Relaxed structures: Fm-3m SrCl2(111) on R-3m Sb2Te2Se(0001)

3 cells of SrCl2(111) on 4 of Sb2Te2Se(0001), with [11-2] along [1-210]; the film is strained by −1.5% and −1.5% in the plane and +2.1% along its normal. The learned potential PET-MAD placed the film on the substrate, for up to three pairs of terminations. DFT then relaxed up to 6 Å on each side of the interface, with the rest of the substrate held and the rest of the film rigid, and the same atoms of each slab alone.

The interface (30 Cl, 24 Sb, 12 Se, 15 Sr and 24 Te atoms), relaxed in r2SCAN+rVV10:
105
Lattice="8.3982 0 0 -4.1991 7.273 0 0 0 64" pbc="T T F"
Te -2.095 3.635 7.341
Te 2.104 3.635 7.341
Te -4.194 7.272 7.341
Te 0.005 7.272 7.341
Sb 2.103 1.214 9.065
Sb 6.302 1.214 9.065
Sb 0.004 4.85 9.065
Sb 4.203 4.85 9.065
Se 0.006 2.427 10.861
Se 4.205 2.427 10.861
Se -2.094 6.063 10.861
Se 2.105 6.063 10.861
Sb 0 0 12.655
Sb 4.199 0 12.655
Sb -2.1 3.636 12.655
Sb 2.099 3.636 12.655
Te 2.099 1.212 14.389
Te 6.299 1.212 14.389
Te 0 4.849 14.389
Te 4.199 4.849 14.389
Te 0 2.424 17.498
Te 4.199 2.424 17.498
Te -2.1 6.061 17.498
Te 2.099 6.061 17.498
Sb 0 0 19.233
Sb 4.199 0 19.233
Sb -2.099 3.636 19.233
Sb 2.099 3.636 19.233
Se 2.099 1.212 21.014
Se 6.299 1.212 21.014
Se 0 4.849 21.014
Se 4.199 4.849 21.014
Sb 0 2.424 22.795
Sb 4.199 2.424 22.795
Sb -2.1 6.061 22.795
Sb 2.099 6.061 22.795
Te 0 0 24.53
Te 4.199 0 24.53
Te -2.099 3.636 24.53
Te 2.099 3.636 24.53
Te 2.099 1.212 27.639
Te 6.299 1.212 27.639
Te 0 4.849 27.639
Te 4.199 4.849 27.639
Sb 0 2.424 29.373
Sb 4.199 2.424 29.373
Sb -2.1 6.061 29.373
Sb 2.099 6.061 29.373
Se 8.38 0.026 31.157
Se 2.116 3.638 31.161
Se 6.29 3.641 31.168
Se -0.022 7.255 31.163
Sb 2.106 1.207 32.933
Sb 6.319 1.198 32.947
Sb 4.197 4.835 32.95
Sb 0.001 4.856 32.962
Te -0.029 2.397 34.675
Te 4.169 2.457 34.667
Te -2.081 6.066 34.679
Te 2.089 6.067 34.704
Cl 4.827 1.256 38.049
Cl 0.627 3.745 38.036
Cl 4.776 6.14 38.033
Sr 7.61 1.289 39.137
Sr 3.409 3.715 39.138
Sr -0.791 6.137 39.136
Cl 2.009 1.29 40.171
Cl 6.208 3.714 40.17
Cl 2.012 6.137 40.199
Cl 7.611 1.294 42.166
Cl 3.413 3.707 42.167
Cl -0.795 6.138 42.166
Sr 2.01 1.289 43.202
Sr 6.209 3.713 43.202
Sr 2.01 6.137 43.202
Cl 4.809 1.288 44.248
Cl 0.61 3.713 44.248
Cl 4.809 6.137 44.248
Cl 2.01 1.288 46.26
Cl 6.209 3.713 46.26
Cl 2.01 6.137 46.26
Sr 4.81 1.289 47.307
Sr 0.611 3.713 47.307
Sr 4.81 6.137 47.307
Cl 7.608 1.288 48.353
Cl 3.409 3.713 48.353
Cl -0.79 6.137 48.353
Cl 4.81 1.288 50.365
Cl 0.611 3.713 50.365
Cl 4.81 6.137 50.365
Sr 7.609 1.289 51.411
Sr 3.41 3.713 51.411
Sr -0.789 6.137 51.411
Cl 2.008 1.287 52.451
Cl 6.207 3.712 52.451
Cl 2.008 6.136 52.451
Cl 7.616 1.294 54.447
Cl 3.417 3.718 54.447
Cl -0.783 6.143 54.447
Sr 2.015 1.291 55.489
Sr 6.214 3.715 55.489
Sr 2.014 6.139 55.489
Cl 4.818 1.294 56.638
Cl 0.619 3.719 56.638
Cl 4.818 6.143 56.638

The strained slab of Fm-3m SrCl2(111) alone (30 Cl and 15 Sr atoms), relaxed in r2SCAN+rVV10:
45
Lattice="8.3982 0 0 -4.1991 7.273 0 0 0 32" pbc="T T F"
Cl 4.809 1.288 6.674
Cl 0.612 3.717 6.672
Cl 4.811 6.139 6.673
Sr 7.607 1.29 7.822
Sr 3.408 3.713 7.817
Sr -0.792 6.137 7.816
Cl 2.006 1.289 8.861
Cl 6.208 3.712 8.86
Cl 2.01 6.136 8.862
Cl 7.608 1.288 10.854
Cl 3.411 3.713 10.851
Cl -0.79 6.137 10.851
Sr 2.01 1.288 11.892
Sr 6.209 3.713 11.892
Sr 2.01 6.137 11.892
Cl 4.808 1.288 12.938
Cl 0.609 3.712 12.938
Cl 4.808 6.137 12.938
Cl 2.01 1.288 14.95
Cl 6.209 3.712 14.95
Cl 2.01 6.137 14.95
Sr 4.809 1.288 15.997
Sr 0.61 3.713 15.997
Sr 4.809 6.137 15.997
Cl 7.608 1.288 17.043
Cl 3.409 3.712 17.043
Cl -0.79 6.137 17.043
Cl 4.809 1.288 19.055
Cl 0.61 3.712 19.055
Cl 4.809 6.137 19.055
Sr 7.609 1.288 20.101
Sr 3.41 3.713 20.101
Sr -0.79 6.137 20.101
Cl 2.007 1.287 21.141
Cl 6.206 3.711 21.141
Cl 2.007 6.136 21.141
Cl 7.615 1.294 23.137
Cl 3.416 3.718 23.137
Cl -0.783 6.142 23.137
Sr 2.014 1.29 24.179
Sr 6.213 3.715 24.179
Sr 2.014 6.139 24.179
Cl 4.817 1.294 25.328
Cl 0.618 3.718 25.328
Cl 4.817 6.143 25.328
